Relaxed structures from a DFT study of these cases:
- atomic O on the Si-terminated tetragonal MoSi2(112) surface; 1.2 O atoms/nm²
- subsurface interstitial O under the Si-terminated tetragonal MoSi2(112) surface; 1.2 O atoms/nm²
- inward diffusion of O at the Si-terminated tetragonal MoSi2(112) surface; 1.2 O atoms/nm²
- outward diffusion of O at the Si-terminated tetragonal MoSi2(112) surface; 1.2 O atoms/nm²
- the transition state for diffusion of O into the Si-terminated tetragonal MoSi2(112) surface; 1.2 O atoms/nm²

They can include metastable forms, forms that only their symmetry keeps from distorting, and reference structures, such as a clean host or a free molecule. Many lattices were held, and may come from another functional. Learned potentials proposed many of the starting structures, and made any amorphous part.

A slab (20 Mo, 1 O and 48 Si atoms), relaxed in rev-vdW-DF2 with the first 20 atoms held:
69
Lattice="9.0932 0 0 -4.5466 9.0856 0 0 0 24" pbc="T T F"
Si 2.273 3.452 5.5
Si 6.82 3.452 5.5
Si -2.273 7.995 5.5
Si 2.273 7.995 5.5
Si 0 2.289 6.172
Si 4.546 2.289 6.172
Si 0 6.832 6.172
Si 4.546 6.832 6.172
Mo 2.273 1.168 6.82
Mo 6.82 1.168 6.82
Mo -2.273 5.711 6.82
Mo 2.273 5.711 6.82
Si 0 0.047 7.468
Si 4.546 0.047 7.468
Si 0 4.59 7.468
Si 4.546 4.59 7.468
Si 2.273 3.426 8.141
Si 6.82 3.426 8.141
Si -2.273 7.969 8.141
Si 2.273 7.969 8.141
Mo -0.001 2.295 8.797
Mo 4.547 2.297 8.794
Mo 0.001 6.836 8.796
Mo 4.546 6.836 8.8
Si 2.272 1.164 9.399
Si 6.821 1.163 9.399
Si -2.273 5.704 9.402
Si 2.274 5.705 9.406
Si 0.001 0.01 10.096
Si 4.547 0.005 10.095
Si -0.001 4.548 10.098
Si 4.547 4.551 10.115
Mo -2.274 7.966 10.743
Mo 2.272 7.964 10.749
Mo 2.272 3.429 10.755
Mo 6.817 3.428 10.757
Si 0.001 2.317 11.429
Si 4.549 2.299 11.402
Si 0.003 6.831 11.423
Si 4.549 6.846 11.426
Si 2.266 1.145 12.069
Si 6.824 1.148 12.075
Si -2.273 5.686 12.073
Si 2.276 5.683 12.091
Mo -0.001 0.033 12.703
Mo 4.545 0.015 12.699
Mo -0.002 4.56 12.739
Mo 4.54 4.543 12.77
Si 2.292 3.412 13.314
Si 6.812 3.42 13.329
Si -2.259 7.96 13.303
Si 2.272 7.951 13.304
Si 4.52 2.207 14.029
Si 4.529 6.897 14.13
Si -0.028 2.288 14.172
Si -0.015 6.863 14.204
Mo 2.263 1.111 14.64
Mo 6.822 1.116 14.637
Mo -2.272 5.679 14.619
Mo 2.288 5.657 14.666
Si 9.031 0.048 15.318
Si 4.49 0.073 15.317
Si -0.086 4.621 15.356
Si 4.534 4.835 15.462
Si 1.891 3.315 15.742
Si 6.57 3.304 15.814
Si -2.559 7.863 15.788
Si 2.009 7.877 15.78
O 5.091 3.679 16.602

A slab (20 Mo, 1 O and 48 Si atoms), relaxed in rev-vdW-DF2 with the first 20 atoms held:
69
Lattice="9.0932 0 0 -4.5466 9.0856 0 0 0 24" pbc="T T F"
Si 2.273 3.452 5.5
Si 6.82 3.452 5.5
Si -2.273 7.995 5.5
Si 2.273 7.995 5.5
Si 0 2.289 6.172
Si 4.546 2.289 6.172
Si 0 6.832 6.172
Si 4.546 6.832 6.172
Mo 2.273 1.168 6.82
Mo 6.82 1.168 6.82
Mo -2.273 5.711 6.82
Mo 2.273 5.711 6.82
Si 0 0.047 7.468
Si 4.546 0.047 7.468
Si 0 4.59 7.468
Si 4.546 4.59 7.468
Si 2.273 3.426 8.141
Si 6.82 3.426 8.141
Si -2.273 7.969 8.141
Si 2.273 7.969 8.141
Mo -0.001 2.288 8.787
Mo 4.548 2.296 8.778
Mo 0.003 6.839 8.778
Mo 4.545 6.838 8.802
Si 2.272 1.165 9.405
Si 6.82 1.165 9.407
Si -2.27 5.705 9.412
Si 2.274 5.703 9.41
Si 0.001 0.006 10.099
Si 4.542 0.021 10.106
Si 0.004 4.535 10.077
Si 4.553 4.547 10.098
Mo 2.272 3.433 10.741
Mo 6.82 3.429 10.744
Mo -2.261 7.956 10.753
Mo 2.262 7.962 10.77
Si -0.007 2.299 11.436
Si 4.55 2.324 11.411
Si 0.015 6.792 11.377
Si 4.554 6.827 11.431
Si 6.803 1.129 12.079
Si 2.273 1.155 12.071
Si -2.23 5.695 12.119
Si 2.288 5.658 12.114
Mo 4.506 0.116 12.674
Mo 0.006 4.469 12.69
Mo 4.56 4.562 12.728
Mo -4.547 9.085 12.7
Si 2.281 3.398 13.331
Si 6.832 3.397 13.32
Si 2.219 7.874 13.335
Si -2.333 7.958 13.313
O 0.345 7.283 13.461
Si -0.013 2.229 14.119
Si 4.529 2.307 14.1
Si 4.546 6.841 14.219
Mo 2.272 1.094 14.675
Mo 6.813 1.067 14.654
Mo 2.331 5.602 14.74
Mo -2.271 5.658 14.683
Si -0.014 6.832 15.095
Si -0.005 0.039 15.303
Si -0.064 4.426 15.261
Si 4.536 4.542 15.336
Si 4.537 0.195 15.406
Si 2.07 3.276 15.844
Si 6.563 3.271 15.809
Si 2.4 7.842 15.835
Si -2.386 7.87 15.833

A slab (20 Mo, 1 O and 48 Si atoms), relaxed in rev-vdW-DF2 with the first 20 atoms held:
69
Lattice="9.0932 0 0 -4.5466 9.0856 0 0 0 24" pbc="T T F"
Si 2.273 3.452 5.5
Si 6.82 3.452 5.5
Si -2.273 7.995 5.5
Si 2.273 7.995 5.5
Si 0 2.289 6.172
Si 4.546 2.289 6.172
Si 0 6.832 6.172
Si 4.546 6.832 6.172
Mo 2.273 1.168 6.82
Mo 6.82 1.168 6.82
Mo -2.273 5.711 6.82
Mo 2.273 5.711 6.82
Si 0 0.047 7.468
Si 4.546 0.047 7.468
Si 0 4.59 7.468
Si 4.546 4.59 7.468
Si 2.273 3.426 8.141
Si 6.82 3.426 8.141
Si -2.273 7.969 8.141
Si 2.273 7.969 8.141
Mo 0.002 2.301 8.802
Mo 4.546 2.298 8.812
Mo 0.002 6.833 8.807
Mo 4.544 6.833 8.798
Si 2.27 1.161 9.393
Si 6.821 1.168 9.405
Si -2.274 5.699 9.401
Si 2.273 5.705 9.4
Si 4.543 0.003 10.086
Si 9.079 0.003 10.083
Si 0.01 4.563 10.138
Si 4.552 4.553 10.101
Mo -2.289 7.955 10.745
Mo 2.267 3.418 10.77
Mo 6.836 3.437 10.782
Mo 2.271 7.966 10.752
Si 0.012 2.308 11.417
Si 4.575 2.296 11.422
Si 4.546 6.832 11.417
Si -0.005 6.853 11.435
Si 2.229 1.056 12.032
Si 6.783 1.138 12.076
Si -2.248 5.689 12.098
Si 2.293 5.697 12.059
Mo 9.073 0.002 12.699
Mo 4.554 4.576 12.723
Mo -0.026 9.082 12.699
Mo 0.025 4.575 12.797
Si 2.63 3.104 13.205
Si -2.298 7.928 13.338
Si 2.24 7.971 13.334
Si 6.791 3.426 13.375
Si -0.195 2.124 14.016
Si -0.06 6.895 14.177
Si 4.509 6.856 14.169
O 1.584 3.952 14.28
Si 4.51 2.329 14.453
Mo 2.22 1.033 14.641
Mo 2.262 5.817 14.625
Mo 6.736 1.108 14.651
Mo -2.323 5.659 14.664
Si -0.099 9.066 15.316
Si 4.424 9.052 15.318
Si 4.45 4.664 15.407
Si -0.229 4.922 15.731
Si 1.166 2.95 15.859
Si 6.533 3.352 15.878
Si -2.58 7.843 15.879
Si 2.032 7.948 15.923

A slab (20 Mo, 1 O and 48 Si atoms), relaxed in rev-vdW-DF2 with the first 20 atoms held:
69
Lattice="9.0932 0 0 -4.5466 9.0856 0 0 0 24" pbc="T T F"
Si 2.273 3.452 5.5
Si 6.82 3.452 5.5
Si -2.273 7.995 5.5
Si 2.273 7.995 5.5
Si 0 2.289 6.172
Si 4.546 2.289 6.172
Si 0 6.832 6.172
Si 4.546 6.832 6.172
Mo 2.273 1.168 6.82
Mo 6.82 1.168 6.82
Mo -2.273 5.711 6.82
Mo 2.273 5.711 6.82
Si 0 0.047 7.468
Si 4.546 0.047 7.468
Si 0 4.59 7.468
Si 4.546 4.59 7.468
Si 2.273 3.426 8.141
Si 6.82 3.426 8.141
Si -2.273 7.969 8.141
Si 2.273 7.969 8.141
Mo -0.001 2.296 8.778
Mo 4.548 2.289 8.787
Mo 0.003 6.838 8.802
Mo 4.545 6.84 8.778
Si 2.276 1.165 9.404
Si 6.82 1.165 9.407
Si -2.276 5.705 9.412
Si 2.275 5.703 9.409
Si 0.006 0.02 10.105
Si 4.546 0.006 10.099
Si -0.003 4.547 10.098
Si 4.545 4.536 10.078
Mo 2.275 3.432 10.74
Mo 6.82 3.429 10.743
Mo -2.286 7.955 10.754
Mo 2.285 7.962 10.769
Si 0 2.324 11.411
Si 4.555 2.298 11.437
Si -0.005 6.827 11.431
Si 4.534 6.793 11.386
Si 6.837 1.13 12.079
Si 2.274 1.154 12.07
Si -2.316 5.69 12.116
Si 2.261 5.66 12.114
Mo 0.043 0.118 12.674
Mo 4.536 4.467 12.691
Mo -0.014 4.563 12.728
Mo 0.004 9.083 12.701
Si 2.271 3.396 13.33
Si 6.811 3.397 13.318
Si 2.319 7.878 13.332
Si -2.21 7.955 13.311
O 4.218 7.279 13.446
Si 4.539 2.228 14.125
Si -0.007 2.309 14.109
Si -0.004 6.837 14.222
Mo 2.274 1.089 14.672
Mo 6.83 1.071 14.656
Mo 2.212 5.603 14.734
Mo -2.275 5.653 14.68
Si 4.554 6.821 15.082
Si 4.546 0.039 15.306
Si 4.497 4.416 15.266
Si -0.055 4.519 15.333
Si 0.003 0.186 15.4
Si 2.085 3.272 15.842
Si 6.718 3.292 15.816
Si 2.127 7.847 15.835
Si -2.204 7.867 15.822

A slab (20 Mo, 1 O and 48 Si atoms), relaxed in rev-vdW-DF2 with the first 20 atoms held:
69
Lattice="9.0932 0 0 -4.5466 9.0856 0 0 0 24" pbc="T T F"
Si 2.273 3.452 5.5
Si 6.82 3.452 5.5
Si -2.273 7.995 5.5
Si 2.273 7.995 5.5
Si 0 2.289 6.172
Si 4.546 2.289 6.172
Si 0 6.832 6.172
Si 4.546 6.832 6.172
Mo 2.273 1.168 6.82
Mo 6.82 1.168 6.82
Mo -2.273 5.711 6.82
Mo 2.273 5.711 6.82
Si 0 0.047 7.468
Si 4.546 0.047 7.468
Si 0 4.59 7.468
Si 4.546 4.59 7.468
Si 2.273 3.426 8.141
Si 6.82 3.426 8.141
Si -2.273 7.969 8.141
Si 2.273 7.969 8.141
Mo 0 2.294 8.777
Mo 4.547 2.287 8.786
Mo 0 6.838 8.8
Mo 4.547 6.842 8.777
Si 2.274 1.164 9.402
Si 6.82 1.164 9.403
Si -2.279 5.705 9.41
Si 2.28 5.705 9.41
Si 0.001 0.007 10.104
Si 4.547 0.005 10.095
Si 0.002 4.547 10.093
Si 4.548 4.544 10.085
Mo 2.275 3.43 10.737
Mo 6.818 3.43 10.737
Mo -2.286 7.959 10.761
Mo 2.286 7.96 10.761
Si 0.001 2.326 11.405
Si 4.548 2.292 11.427
Si 0.001 6.824 11.425
Si 4.547 6.795 11.464
Si 2.252 1.15 12.067
Si 6.843 1.15 12.067
Si -2.289 5.672 12.108
Si 2.29 5.674 12.111
Mo 4.548 0.003 12.694
Mo 0.003 0.121 12.676
Mo 4.544 4.441 12.693
Mo -0.001 4.564 12.726
Si 2.274 3.394 13.322
Si 6.822 3.395 13.32
O 4.544 7.211 13.316
Si -2.176 7.934 13.307
Si 2.176 7.935 13.308
Si 4.537 2.219 14.117
Si -0.012 2.303 14.096
Si -0.002 6.841 14.267
Mo 2.272 1.078 14.656
Mo 6.825 1.083 14.656
Mo -2.248 5.633 14.69
Mo 2.246 5.633 14.692
Si 4.544 6.794 14.973
Si 4.545 0.025 15.317
Si 4.485 4.409 15.272
Si -0.036 4.524 15.332
Si -0.002 0.157 15.357
Si 2.046 3.271 15.821
Si 6.667 3.285 15.825
Si -2.278 7.856 15.818
Si 2.247 7.863 15.824

A slab (20 Mo, 1 O and 48 Si atoms), relaxed in rev-vdW-DF2 with the first 20 atoms held:
69
Lattice="9.0932 0 0 -4.5466 9.0856 0 0 0 24" pbc="T T F"
Si 2.273 3.452 5.5
Si 6.82 3.452 5.5
Si -2.273 7.995 5.5
Si 2.273 7.995 5.5
Si 0 2.289 6.172
Si 4.546 2.289 6.172
Si 0 6.832 6.172
Si 4.546 6.832 6.172
Mo 2.273 1.168 6.82
Mo 6.82 1.168 6.82
Mo -2.273 5.711 6.82
Mo 2.273 5.711 6.82
Si 0 0.047 7.468
Si 4.546 0.047 7.468
Si 0 4.59 7.468
Si 4.546 4.59 7.468
Si 2.273 3.426 8.141
Si 6.82 3.426 8.141
Si -2.273 7.969 8.141
Si 2.273 7.969 8.141
Mo 0.004 2.302 8.794
Mo 4.542 2.291 8.792
Mo -0.004 6.831 8.821
Mo 4.544 6.833 8.833
Si 2.277 1.157 9.399
Si 6.818 1.167 9.394
Si -2.267 5.704 9.412
Si 2.282 5.693 9.406
Si 0.009 0.044 10.085
Si 4.553 0.01 10.097
Si 0 4.545 10.101
Si 4.541 4.505 10.077
Mo 2.298 3.409 10.746
Mo 2.215 7.982 10.671
Mo 6.82 3.428 10.76
Mo -2.294 7.956 10.782
Si 0.023 2.331 11.433
Si 4.565 2.297 11.44
Si 4.641 6.675 11.385
Si -0.01 6.827 11.455
Si 2.325 1.155 12.068
Si 6.824 1.166 12.066
Si 2.187 5.556 12.079
Si -2.248 5.669 12.138
O 3.521 7.704 12.348
Mo 4.554 4.534 12.745
Mo 0.041 9.067 12.72
Mo 0.138 0.226 12.76
Mo -0.019 4.54 12.75
Si 2.31 3.381 13.349
Si 6.817 3.384 13.34
Si -2.293 7.932 13.359
Si 2.122 7.841 13.473
Si 4.564 2.225 14.185
Si 0.015 2.304 14.214
Si -0.024 6.795 14.265
Mo 6.857 1.054 14.627
Mo 2.295 1.081 14.667
Mo -2.249 5.615 14.692
Mo 2.273 5.628 14.662
Si 4.617 6.707 14.663
Si 0.064 0.003 15.335
Si 0.071 9.075 15.338
Si 4.531 4.404 15.379
Si -0.013 4.52 15.361
Si 2.1 3.276 15.843
Si 6.785 3.254 15.843
Si 2.523 7.837 15.915
Si -2.041 7.85 15.878

A slab (20 Mo, 1 O and 48 Si atoms), relaxed in rev-vdW-DF2 with the first 20 atoms held:
69
Lattice="9.0932 0 0 -4.5466 9.0856 0 0 0 24" pbc="T T F"
Si 2.273 3.452 5.5
Si 6.82 3.452 5.5
Si -2.273 7.995 5.5
Si 2.273 7.995 5.5
Si 0 2.289 6.172
Si 4.546 2.289 6.172
Si 0 6.832 6.172
Si 4.546 6.832 6.172
Mo 2.273 1.168 6.82
Mo 6.82 1.168 6.82
Mo -2.273 5.711 6.82
Mo 2.273 5.711 6.82
Si 0 0.047 7.468
Si 4.546 0.047 7.468
Si 0 4.59 7.468
Si 4.546 4.59 7.468
Si 2.273 3.426 8.141
Si 6.82 3.426 8.141
Si -2.273 7.969 8.141
Si 2.273 7.969 8.141
Mo 0.005 2.289 8.81
Mo 4.556 2.285 8.815
Mo 0.006 6.839 8.795
Mo 4.532 6.844 8.822
Si 2.273 1.16 9.4
Si 6.828 1.164 9.409
Si -2.278 5.702 9.399
Si 2.274 5.707 9.415
Si -0.001 0.01 10.114
Si 4.535 0.004 10.083
Si 0.011 4.531 10.085
Si 4.557 4.552 10.107
Mo 2.289 3.415 10.762
Mo 6.841 3.423 10.762
Mo -2.277 7.972 10.762
Mo 2.279 7.981 10.823
Si -0.08 6.783 11.345
Si 0.024 2.307 11.44
Si 4.568 2.285 11.429
Si 4.533 6.851 11.459
Si 2.282 1.146 12.077
Si 6.896 1.185 12.119
Si 2.286 5.618 12.098
Si -2.273 5.669 12.079
Mo 4.587 4.54 12.716
Mo 0.022 4.587 12.716
Mo 0.073 9.063 12.694
Mo 0.052 0.028 12.755
O 1.691 7.754 12.817
Si 6.848 3.405 13.346
Si -2.188 7.941 13.328
Si 2.3 3.386 13.364
Si 4.662 6.693 14.135
Si 2.762 7.989 14.109
Si 0.054 2.307 14.182
Si 4.584 2.325 14.181
Si -0.039 6.741 14.267
Mo 2.341 1.097 14.622
Mo 6.841 1.194 14.685
Mo 2.309 5.543 14.734
Mo -2.243 5.629 14.662
Si 4.556 0.108 15.304
Si 0.044 4.481 15.344
Si 4.632 4.498 15.355
Si 0.028 0.215 15.494
Si -2.617 7.857 15.802
Si 2.529 3.309 15.895
Si 6.989 3.35 15.902
Si 1.497 7.561 16.179

A slab (20 Mo, 1 O and 48 Si atoms), relaxed in rev-vdW-DF2 with the first 20 atoms held:
69
Lattice="9.0932 0 0 -4.5466 9.0856 0 0 0 24" pbc="T T F"
Si 2.273 3.452 5.5
Si 6.82 3.452 5.5
Si -2.273 7.995 5.5
Si 2.273 7.995 5.5
Si 0 2.289 6.172
Si 4.546 2.289 6.172
Si 0 6.832 6.172
Si 4.546 6.832 6.172
Mo 2.273 1.168 6.82
Mo 6.82 1.168 6.82
Mo -2.273 5.711 6.82
Mo 2.273 5.711 6.82
Si 0 0.047 7.468
Si 4.546 0.047 7.468
Si 0 4.59 7.468
Si 4.546 4.59 7.468
Si 2.273 3.426 8.141
Si 6.82 3.426 8.141
Si -2.273 7.969 8.141
Si 2.273 7.969 8.141
Mo -0.001 2.281 8.807
Mo 4.55 2.31 8.814
Mo 4.546 6.825 8.814
Mo 0.003 6.854 8.752
Si 2.26 1.174 9.409
Si 6.84 1.15 9.409
Si -2.269 5.705 9.414
Si 2.255 5.691 9.43
Si 4.534 0.105 10.039
Si -0.022 4.534 10.049
Si 0.01 0.004 10.11
Si 4.552 4.534 10.121
Mo -2.3 7.993 10.733
Mo 2.258 3.42 10.788
Mo 6.828 3.372 10.784
Mo 2.301 7.934 10.773
Si 0.048 7.176 11.271
Si 4.566 6.804 11.445
Si 0.031 2.285 11.471
Si 4.566 2.279 11.479
O -0.401 5.63 11.692
Si 2.287 1.098 12.116
Si 6.848 1.097 12.117
Si -2.285 5.65 12.063
Si 2.371 5.621 12.164
Mo 4.582 0 12.743
Mo -4.523 9.037 12.729
Mo 4.582 4.493 12.774
Mo 0.161 4.318 13.12
Si -2.217 7.869 13.313
Si 2.416 3.302 13.355
Si 6.884 3.353 13.354
Si 2.289 7.877 13.36
Si -0.016 2.092 14.218
Si 4.591 6.784 14.237
Si 4.565 2.231 14.315
Si 0.05 6.806 14.387
Mo 2.329 1.003 14.681
Mo 6.842 1.014 14.694
Mo -2.227 5.596 14.665
Mo 2.342 5.625 14.722
Si 4.567 8.989 15.337
Si 4.532 4.542 15.417
Si 0.017 9.032 15.367
Si 1.781 3.246 15.722
Si -0.086 4.626 15.659
Si 6.587 3.24 15.804
Si -2.299 7.803 15.831
Si 2.24 7.818 15.882

A slab (20 Mo, 1 O and 48 Si atoms), relaxed in rev-vdW-DF2 with the first 20 atoms held:
69
Lattice="9.0932 0 0 -4.5466 9.0856 0 0 0 24" pbc="T T F"
Si 2.273 3.452 5.5
Si 6.82 3.452 5.5
Si -2.273 7.995 5.5
Si 2.273 7.995 5.5
Si 0 2.289 6.172
Si 4.546 2.289 6.172
Si 0 6.832 6.172
Si 4.546 6.832 6.172
Mo 2.273 1.168 6.82
Mo 6.82 1.168 6.82
Mo -2.273 5.711 6.82
Mo 2.273 5.711 6.82
Si 0 0.047 7.468
Si 4.546 0.047 7.468
Si 0 4.59 7.468
Si 4.546 4.59 7.468
Si 2.273 3.426 8.141
Si 6.82 3.426 8.141
Si -2.273 7.969 8.141
Si 2.273 7.969 8.141
Mo -0.003 2.314 8.744
Mo 4.548 2.282 8.813
Mo 4.549 6.822 8.805
Mo -0.005 6.854 8.811
Si 6.842 1.147 9.433
Si 2.271 1.162 9.413
Si -2.295 5.693 9.409
Si 2.289 5.717 9.41
Si 0.016 4.655 10.033
Si 4.533 4.546 10.11
Si -4.522 9.079 10.054
Si 0.001 9.076 10.121
Mo 2.3 3.452 10.729
Mo 6.787 3.392 10.775
Mo -2.284 7.915 10.781
Mo 2.285 7.959 10.785
Si -0.054 2.656 11.263
Si 4.532 2.261 11.45
Si -0.01 6.824 11.478
Si 4.52 6.817 11.469
O 0.395 1.115 11.655
Si 2.291 1.105 12.06
Si -2.313 5.637 12.119
Si 2.252 5.644 12.117
Si 6.734 1.065 12.173
Mo -0.04 4.548 12.744
Mo 4.513 4.49 12.735
Mo -0.033 9.031 12.781
Mo 4.427 8.853 13.059
Si 2.199 3.318 13.309
Si -2.302 7.89 13.339
Si 6.805 3.327 13.361
Si 2.21 7.844 13.391
Si 4.481 2.238 14.233
Si 4.459 6.66 14.241
Si -0.083 6.766 14.28
Si -0.065 2.228 14.422
Mo 2.219 1.047 14.654
Mo 6.742 1.06 14.735
Mo 2.188 5.538 14.699
Mo -2.314 5.566 14.691
Si 4.457 4.456 15.341
Si -0.083 4.475 15.361
Si -0.119 9.076 15.408
Si 4.392 9.041 15.589
Si 2.133 3.232 15.829
Si -2.65 7.789 15.778
Si 1.914 7.755 15.835
Si 6.642 3.278 15.87

A slab (20 Mo, 1 O and 48 Si atoms), relaxed in rev-vdW-DF2 with the first 20 atoms held:
69
Lattice="9.0932 0 0 -4.5466 9.0856 0 0 0 24" pbc="T T F"
Si 2.273 3.452 5.5
Si 6.82 3.452 5.5
Si -2.273 7.995 5.5
Si 2.273 7.995 5.5
Si 0 2.289 6.172
Si 4.546 2.289 6.172
Si 0 6.832 6.172
Si 4.546 6.832 6.172
Mo 2.273 1.168 6.82
Mo 6.82 1.168 6.82
Mo -2.273 5.711 6.82
Mo 2.273 5.711 6.82
Si 0 0.047 7.468
Si 4.546 0.047 7.468
Si 0 4.59 7.468
Si 4.546 4.59 7.468
Si 2.273 3.426 8.141
Si 6.82 3.426 8.141
Si -2.273 7.969 8.141
Si 2.273 7.969 8.141
Mo 0 2.293 8.809
Mo 4.548 2.294 8.8
Mo -0.003 6.837 8.805
Mo 4.549 6.838 8.804
Si 2.276 1.161 9.401
Si 6.819 1.165 9.404
Si -2.274 5.706 9.406
Si 2.275 5.705 9.394
Si -0.001 0.002 10.087
Si 4.543 0.005 10.092
Si -0.002 4.549 10.099
Si 4.553 4.55 10.099
Mo 2.272 3.422 10.741
Mo 2.286 7.971 10.745
Mo 6.825 3.416 10.768
Mo -2.292 7.978 10.772
Si 0.008 2.301 11.433
Si 4.549 2.299 11.429
Si -0.006 6.846 11.416
Si 4.552 6.852 11.433
Si 2.275 1.139 12.065
Si 6.815 1.134 12.083
Si -2.274 5.697 12.098
Si 2.275 5.669 12.051
Mo 4.555 0.011 12.708
Mo 4.558 4.549 12.706
Mo 0 4.564 12.717
Mo 9.079 0.016 12.842
Si 2.288 3.413 13.295
Si 6.851 3.405 13.346
Si 2.217 7.9 13.277
Si -2.296 7.976 13.389
Si -0.029 6.819 14.135
Si 4.503 6.791 14.128
Si 0.029 2.343 14.207
Si 4.571 2.304 14.171
Mo 6.92 1.019 14.643
Mo 2.347 1.178 14.609
Mo -2.296 5.674 14.645
Mo 2.269 5.653 14.616
O 4.124 8.722 14.992
Si 4.484 0.057 15.293
Si -0.074 4.572 15.336
Si 4.511 4.584 15.316
Si 6.528 3.261 15.85
Si 2.064 3.367 15.784
Si 1.814 7.776 15.832
Si -2.243 7.894 15.927
Si 0.462 0.462 16.279

A slab (20 Mo, 1 O and 48 Si atoms), relaxed in rev-vdW-DF2 with the first 20 atoms held:
69
Lattice="9.0932 0 0 -4.5466 9.0856 0 0 0 24" pbc="T T F"
Si 2.273 3.452 5.5
Si 6.82 3.452 5.5
Si -2.273 7.995 5.5
Si 2.273 7.995 5.5
Si 0 2.289 6.172
Si 4.546 2.289 6.172
Si 0 6.832 6.172
Si 4.546 6.832 6.172
Mo 2.273 1.168 6.82
Mo 6.82 1.168 6.82
Mo -2.273 5.711 6.82
Mo 2.273 5.711 6.82
Si 0 0.047 7.468
Si 4.546 0.047 7.468
Si 0 4.59 7.468
Si 4.546 4.59 7.468
Si 2.273 3.426 8.141
Si 6.82 3.426 8.141
Si -2.273 7.969 8.141
Si 2.273 7.969 8.141
Mo 0.001 2.293 8.799
Mo 4.546 2.293 8.794
Mo 0.002 6.837 8.795
Mo 4.547 6.84 8.793
Si 2.273 1.162 9.406
Si 6.82 1.162 9.402
Si -2.272 5.706 9.398
Si 2.272 5.705 9.4
Si -0.001 0.009 10.114
Si 4.546 0.005 10.097
Si 4.547 4.547 10.094
Si 0.001 4.553 10.097
Mo 6.819 3.424 10.742
Mo 2.274 3.421 10.75
Mo -2.274 7.971 10.753
Mo 2.275 7.97 10.755
Si 0.001 2.304 11.427
Si 4.548 2.288 11.422
Si 4.542 6.842 11.401
Si -0.002 6.859 11.43
Si 2.268 1.14 12.091
Si 6.82 1.144 12.073
Si -2.267 5.689 12.068
Si 2.269 5.691 12.074
Mo 4.546 0.018 12.734
Mo -0.004 4.575 12.705
Mo 4.543 4.556 12.698
Mo -4.541 9.085 12.767
Si 2.289 3.409 13.311
Si 6.823 3.416 13.3
Si -2.295 7.955 13.316
Si 2.272 7.963 13.328
Si 4.57 6.752 14.025
Si -0.014 2.359 14.14
Si 4.521 2.315 14.198
Si 0.024 6.837 14.18
Mo 6.823 1.138 14.617
Mo -2.271 5.657 14.634
Mo 2.265 5.665 14.634
Mo 2.264 1.115 14.665
Si -0.049 4.591 15.324
Si 4.492 4.606 15.311
Si 4.627 0.072 15.35
Si 0.004 0.293 15.457
Si -1.903 7.857 15.746
Si 2.027 3.342 15.793
Si 6.565 3.332 15.784
Si 2.523 7.852 15.819
O 4.011 8.216 16.599
